Relaxed crystal structures

PtGaAl (I4/mmm), relaxed in r2SCAN:
{"group": "I4/mmm", "cell": {"a": 4.16, "c": 12.032}, "sites": [["Pt", "4e", 0, 0, 0.1217], ["Ga", "4d", 0, 0.5, 0.25], ["Al", "4c", 0, 0.5, 0]]}

PtGaAl (Cmm2), relaxed in r2SCAN:
{"group": "Cmm2", "cell": {"a": 8.296, "b": 8.211, "c": 8.946}, "sites": [["Ga", "4d", 0.1595, 0, 0], ["Ga", "4e", 0, 0.3391, 0.0002], ["Pt", "4c", 0.25, 0.25, 0.1635], ["Pt", "4c", 0.25, 0.25, 0.834], ["Ga", "4d", 0.2498, 0, 0.3355], ["Al", "4e", 0, 0.2505, 0.3302], ["Pt", "2a", 0, 0, 0.5032], ["Pt", "2b", 0, 0.5, 0.5031], ["Al", "4d", 0.2497, 0, 0.6665], ["Al", "4e", 0, 0.2505, 0.6706]]}

CmPdAl (P-62m), relaxed in r2SCAN:
{"group": "P-62m", "cell": {"a": 7.109, "c": 4.204}, "sites": [["Cm", "3f", 0.4201, 0, 0], ["Pd", "1a", 0, 0, 0], ["Pd", "2d", "1/3", "2/3", 0.5], ["Al", "3g", 0.7695, 0, 0.5]]}
